Relaxed surfaces of NbO5N (P-1)

Miller indices refer to the conventional cell with roughly a = 3.9 Å, b = 11.8 Å, c = 4.0 Å, alpha = 90.7°, beta = 94.0°, gamma = 80.4°. A slab's termination, or an adsorbate's site, needn't be the most stable one. Unless it was free, the lattice is the bulk crystal's, which may come from another functional.

A (010) slab (2 N, 2 Nb and 10 O atoms), relaxed in r2SCAN+rVV10:
14
Lattice="3.9393 0 0 0.2273 3.9633 0 0 0 25.0526" pbc="T T F"
O 2.721 0.091 7.432
N 2.759 0.164 8.613
O 1.953 0.848 9.339
O 3.866 3.511 9.35
Nb 2.925 0.279 11.251
O 3.148 2.025 11.346
O 0.997 0 11.743
O 2.942 0 13.31
O 1.018 1.938 13.707
Nb 1.241 3.685 13.802
O 0.3 0.452 15.703
O 2.214 3.115 15.714
N 1.407 3.8 16.439
O 1.446 3.872 17.62

A (021) slab (8 N, 8 Nb and 40 O atoms), relaxed in r2SCAN+rVV10 with the first 20 atoms held:
56
Lattice="3.9698 0 0 1.397 13.6843 0 0 0 28.9867" pbc="T T F"
O 4.224 4.679 12.546
O 3.375 13.166 12.596
Nb 1.602 13.154 12.745
Nb 3.54 2.655 12.933
O 1.766 2.644 13.082
O 4.887 11.131 13.131
O 3.499 7.918 14.008
O 3.797 0.926 14.081
N 1.488 11.002 14.308
O 2.79 5.854 14.358
O 2.126 12.081 14.629
N 3.428 6.933 14.679
O 3.691 3.324 14.906
O 1.417 10.017 14.978
O 1.753 1.607 15.905
O 3.999 6.804 15.856
Nb 3.949 1.595 16.054
Nb 3.314 4.78 16.242
O 1.541 4.769 16.391
O 4.661 13.256 16.44
O 0.732 3.579 7.41
O 4.031 1.5 7.62
N 0.392 2.659 8.074
O 1.439 12.765 8.309
O 1.447 9.305 8.553
O 3.467 11.063 9.336
Nb 1.682 11.25 9.339
O 0.319 2.686 9.366
Nb 3.802 0.586 9.594
O 2.032 0.679 9.579
N 1.373 8.672 9.704
O 1.292 7.492 9.765
O 1.406 9.465 10.705
O 1.434 12.523 10.806
O 3.388 5.903 10.93
O 2.908 3.781 11.132
N 3.496 4.862 11.48
O 3.915 1.205 11.594
O 3.573 3.045 17.393
N 1.42 13.073 17.507
O 0.611 0.469 17.855
O 1.528 12.031 18.057
O 3.482 5.412 18.181
O 3.51 8.469 18.281
O 3.624 10.442 19.222
N 3.542 9.262 19.283
O 1.486 3.571 19.407
Nb 3.687 3.664 19.392
O 3.2 1.564 19.62
Nb 3.234 6.685 19.647
O 1.449 6.871 19.65
O 3.468 8.63 20.434
O 3.477 5.17 20.678
N 3.127 1.591 20.912
O 3.457 2.75 21.366
O 2.787 0.671 21.577

A (011) slab (6 N, 6 Nb and 30 O atoms), relaxed in r2SCAN+rVV10 with the first 14 atoms held:
42
Lattice="3.9698 0 0 -2.3472 12.0235 0 0 0 24.6256" pbc="T T F"
O -0.053 1.039 11.156
O 3.015 3.622 11.326
O -0.245 5.703 11.558
O 1.143 9.033 11.599
O -0.369 11.136 11.644
Nb -2.143 11.084 11.784
N -0.316 4.571 11.931
N 1.713 8.585 12.695
Nb 3.54 2.071 12.841
O 1.766 2.019 12.982
O 0.254 4.123 13.027
O 1.642 7.453 13.068
O -1.618 9.534 13.3
O 3.797 0.093 13.469
O 1.723 8.209 6.984
O -0.125 2.194 7.277
O 1.64 11.764 7.419
O 0.22 4.348 7.454
N 0.115 3.273 7.937
O 2.049 6.268 7.942
N 1.849 7.433 8.035
O -0.291 9.872 7.957
Nb 1.881 10.043 8.05
Nb 3.769 0.904 9.027
O 1.996 0.993 9.072
O 1.753 8.075 9.137
O 0.224 3.025 9.204
O 1.647 10.958 9.76
O -0.249 2.198 14.866
O 1.173 10.131 15.422
O -0.356 5.081 15.489
O 1.748 0.139 15.554
Nb -0.025 0.228 15.599
Nb -0.484 3.112 16.575
N -0.452 5.723 16.59
O 1.688 3.283 16.669
O -0.652 6.888 16.684
N 1.282 9.883 16.688
O -0.243 1.392 17.206
O 1.177 8.808 17.172
O 1.522 10.962 17.349
O -0.326 4.947 17.641

A (01-1) slab (6 N, 6 Nb and 30 O atoms), relaxed in r2SCAN+rVV10 with the first 14 atoms held:
42
Lattice="3.9698 0 0 -1.8961 12.3277 0 0 0 24.5469" pbc="T T F"
O 1.676 9.139 11.063
O 1.143 6.436 11.372
O 2.79 0.915 11.522
O 1.642 4.288 11.569
Nb 1.418 11.089 11.775
O -0.356 10.962 11.854
N 1.713 5.412 11.965
N 3.428 1.296 12.582
O -0.369 8.074 12.693
Nb 1.827 7.947 12.772
O 3.499 2.42 12.977
O 2.351 5.794 13.024
O 0.029 0.272 13.175
O 1.569 9.897 13.484
O -0.237 1.788 7.064
O 2.018 5.925 7.343
O 1.776 8.104 7.253
O 1.818 10.582 7.455
N 1.948 6.982 7.871
O 1.69 0.133 8.025
O 0.257 3.69 8.03
N -0.002 2.535 8.116
Nb 1.575 12.283 8.119
O -0.182 9.283 9.024
Nb 2.009 9.34 9.025
O 2.046 7.171 9.145
O -0.085 1.881 9.212
O 1.766 11.325 9.826
O 1.48 7.711 14.72
O 1.256 4.827 15.335
O 1.199 11.865 15.402
Nb 1.237 9.696 15.522
O -0.543 9.753 15.523
N 1.173 4.173 16.431
Nb 1.67 6.753 16.428
O 0.915 3.018 16.517
O -0.518 6.575 16.522
N 1.297 12.054 16.676
O 1.427 8.454 17.092
O 3.123 0.784 17.204
O 1.47 10.932 17.294
O 1.409 4.92 17.483

A (010) slab (4 N, 4 Nb and 20 O atoms), relaxed in r2SCAN+rVV10 with the first 16 atoms held:
28
Lattice="3.9393 0 0 0.2273 3.9633 0 0 0 36.5669" pbc="T T F"
O 1.224 3.959 11.74
O 2.943 0.004 13.312
O 1.02 1.936 13.725
Nb 1.241 3.7 13.816
O 0.286 0.464 15.727
O 2.214 3.119 15.737
N 1.399 3.805 16.472
O 1.435 3.874 17.663
O 3.308 1.907 18.904
N 3.343 1.976 20.095
O 0.29 1.354 20.84
O 2.528 2.662 20.83
Nb 3.502 2.081 22.751
O 3.723 3.845 22.842
O 1.572 1.814 23.255
O 3.519 1.822 24.827
O 2.721 0.091 7.432
N 2.759 0.164 8.613
O 1.953 0.848 9.339
O 3.866 3.511 9.35
Nb 2.925 0.279 11.251
O 3.148 2.025 11.346
O 1.594 3.756 25.221
Nb 1.59 1.54 25.316
O 2.562 0.97 27.228
O 0.876 2.27 27.217
N 1.756 1.654 27.954
O 1.794 1.727 29.134
